Relaxed point defects in Ti2CoNi5 (Cmcm)

Each is one defect in a periodic cell, named by the atoms that it adds and removes. Nearby atoms may have rearranged, and its site needn't be the most stable one. Unless it was free, the lattice is the bulk crystal's, which may come from another functional.

One Ti vacancy (Co8Ni40Ti15, net moment 10.2 μB), relaxed in r2SCAN:
63
Lattice="5.0252 0 -8.237 5.0252 0 8.237 -5.0252 -8.8092 0" pbc="T T T"
Ni 1.239 -6.611 -8.213
Ni 1.272 -8.011 -6.178
Co 2.433 -5.897 -6.178
Ni 3.814 -3.621 -6.178
Co 5.025 -1.516 -6.178
Ni -2.511 -8.808 -4.118
Ni 2.511 -8.808 -4.118
Ni -1.239 -6.611 -4.143
Ni 1.239 -6.611 -4.143
Ni 3.769 -6.6 -4.121
Ti 2.511 -4.396 -4.099
Ni 5.025 -4.403 -4.112
Ni 3.773 -2.204 -4.109
Ni 6.278 -2.204 -4.109
Ti 5.025 -0.004 -4.117
Ti -2.513 -7.349 -2.059
Co 0 -7.304 -2.056
Ti 2.513 -7.349 -2.059
Ni -1.212 -5.189 -2.068
Ni 1.212 -5.189 -2.068
Ni 3.813 -5.189 -2.05
Ti 0 -2.994 -2.112
Co 2.513 -2.895 -2.059
Ni 1.298 -0.782 -2.063
Ni 3.728 -0.782 -2.055
Ni 6.323 -0.782 -2.055
Ti 5.025 -2.994 -2.007
Ni -2.514 -8.808 0
Ti 0 -8.803 -0.003
Ni 2.514 -8.808 0
Ni -1.256 -6.6 0.002
Ni 1.256 -6.6 0.002
Ni 3.787 -6.611 0.024
Ni 0 -4.403 -0.006
Ti 2.514 -4.396 -0.02
Ni 1.253 -2.204 -0.01
Ni 3.764 -2.203 0.013
Ni 6.286 -2.203 0.013
Ti 0 -0.004 -0.002
Ni 5.025 -4.456 0.062
Ni -1.313 -8.011 2.059
Ni 1.313 -8.011 2.059
Ni 3.753 -8.011 2.059
Co 2.593 -5.897 2.059
Ti 0 -5.837 2.059
Ni 3.831 -3.658 2.059
Ni 6.22 -3.658 2.059
Ni 1.212 -3.621 2.059
Co 5.025 -1.495 2.059
Ti 2.505 -1.441 2.059
Ti 7.546 -1.441 2.059
Ti 0 -8.803 4.122
Ni 1.256 -6.6 4.116
Ni 5.025 -4.456 4.056
Ti 2.514 -4.396 4.138
Ni 3.764 -2.203 4.106
Ni 6.286 -2.203 4.106
Co 0 -7.304 6.174
Ni 1.212 -5.189 6.187
Co 2.513 -2.895 6.178
Ni 3.728 -0.782 6.174
Ti 2.511 -4.396 8.217
Ni 3.773 -2.204 8.227

One Co vacancy (Co7Ni40Ti16, net moment 5.5 μB), relaxed in r2SCAN:
63
Lattice="5.0252 0 -8.237 5.0252 0 8.237 -5.0252 -8.8092 0" pbc="T T T"
Ni 1.299 -8.038 -6.178
Co 2.502 -5.896 -6.178
Ni 3.808 -3.614 -6.178
Co 5.025 -1.495 -6.178
Ti 0 -8.804 -4.113
Ni -1.255 -6.608 -4.114
Ni 1.255 -6.608 -4.114
Ti 2.511 -4.398 -4.115
Ni 3.762 -2.196 -4.128
Ti -2.513 -7.372 -2.059
Ti 2.513 -7.372 -2.059
Ni -1.214 -5.186 -2.057
Ni 1.214 -5.186 -2.057
Ni 3.812 -5.186 -2.062
Ti 5.025 -2.965 -2.075
Co 2.513 -2.893 -2.059
Ni 1.295 -0.777 -2.06
Ni 3.73 -0.777 -2.058
Ni 6.32 -0.777 -2.058
Co 0 -7.311 -2.04
Ti 0 -2.965 -2.044
Ni -1.254 -6.608 0.004
Ni 1.254 -6.608 0.004
Ni 3.77 -6.608 -0.005
Ni 0 -4.401 0.006
Ti 2.514 -4.398 -0.004
Ni 5.025 -4.393 0.006
Ti 7.537 -4.398 -0.004
Ni 1.263 -2.196 0.009
Ni 3.782 -2.207 -0.004
Ni 6.269 -2.207 -0.004
Ni 8.787 -2.196 0.009
Ni 2.529 -0.013 0.016
Ti 5.025 -0.012 0.012
Ni 7.521 -0.013 0.016
Ni -1.315 -8.006 2.059
Ni 1.315 -8.006 2.059
Ni 3.727 -8.038 2.059
Co 2.524 -5.896 2.059
Ti 5.025 -5.863 2.059
Ti 0 -5.842 2.059
Ni 1.217 -3.614 2.059
Ni 3.837 -3.599 2.059
Ni 6.213 -3.599 2.059
Ti 2.575 -1.465 2.059
Ti 7.475 -1.465 2.059
Ni -1.254 -6.608 4.114
Ni 1.254 -6.608 4.114
Ni 0 -4.401 4.113
Ti 2.514 -4.398 4.122
Ni 5.025 -4.393 4.113
Ni 1.263 -2.196 4.109
Ni 3.782 -2.207 4.123
Ni 6.269 -2.207 4.123
Ni 2.529 -0.013 4.103
Ti 5.025 -0.012 4.107
Ni 7.521 -0.013 4.103
Co 0 -7.311 6.159
Ni 1.214 -5.186 6.175
Co 2.513 -2.893 6.178
Ni 3.73 -0.777 6.177
Ti 0 -8.804 8.231
Ni 1.255 -6.608 8.232

One Ni vacancy (Co8Ni39Ti16, net moment 6.5 μB), relaxed in r2SCAN:
63
Lattice="5.0252 0 -8.237 5.0252 0 8.237 -5.0252 -8.8092 0" pbc="T T T"
Ni 3.761 -2.215 -8.232
Ni 1.291 -8.017 -6.183
Co 2.492 -5.902 -6.197
Ni 3.806 -3.628 -6.18
Co 5.025 -1.515 -6.171
Ni 1.248 -6.597 -4.14
Ti 2.513 -4.405 -4.118
Ni 5.025 -4.4 -4.108
Ni 1.257 -2.199 -4.103
Ni 3.778 -2.212 -4.097
Ni 6.273 -2.212 -4.097
Ni 2.515 0 -4.118
Ti 5.025 0 -4.118
Ni 7.536 0 -4.118
Ti -2.501 -7.372 -2.073
Ti 2.501 -7.372 -2.073
Co 0 -7.294 -2.066
Ni -1.219 -5.181 -2.057
Ni 1.219 -5.181 -2.057
Ni 3.815 -5.194 -2.063
Ti 0 -2.966 -2.056
Ni 1.304 -0.784 -2.053
Ni 3.734 -0.792 -2.054
Ni 6.316 -0.792 -2.054
Ti 5.025 -3.021 -1.971
Co 2.533 -2.907 -2.04
Ti 0 -8.792 -0.004
Ni -1.264 -6.594 -0.005
Ni 1.264 -6.594 -0.005
Ni 3.771 -6.627 -0.022
Ni 0 -4.405 0
Ti 2.59 -4.405 0
Ti 7.46 -4.405 0
Ni 1.264 -2.215 0.005
Ni 3.771 -2.182 0.022
Ni 6.279 -2.182 0.022
Ti 0 -0.017 0.004
Ni 2.513 0 0
Ni 7.538 0 0
Co 2.533 -5.902 2.04
Ti 5.025 -5.788 1.971
Ni -1.304 -8.025 2.053
Ni 1.304 -8.025 2.053
Ni 3.734 -8.017 2.054
Ti 0 -5.843 2.056
Ni 1.219 -3.628 2.057
Ni 3.815 -3.616 2.063
Ni 6.236 -3.616 2.063
Co 5.025 -1.512 2.057
Ti 2.501 -1.438 2.073
Ti 7.55 -1.438 2.073
Ni -1.257 -6.61 4.103
Ni 1.257 -6.61 4.103
Ni 3.778 -6.597 4.097
Ti 2.513 -4.405 4.118
Ni 5.025 -4.41 4.108
Ni 3.769 -2.199 4.134
Ti 5.025 0 4.118
Co 0 -7.298 6.18
Ni 1.21 -5.194 6.174
Co 2.492 -2.907 6.197
Ni 3.722 -0.784 6.184
Ni 1.254 -6.627 8.215
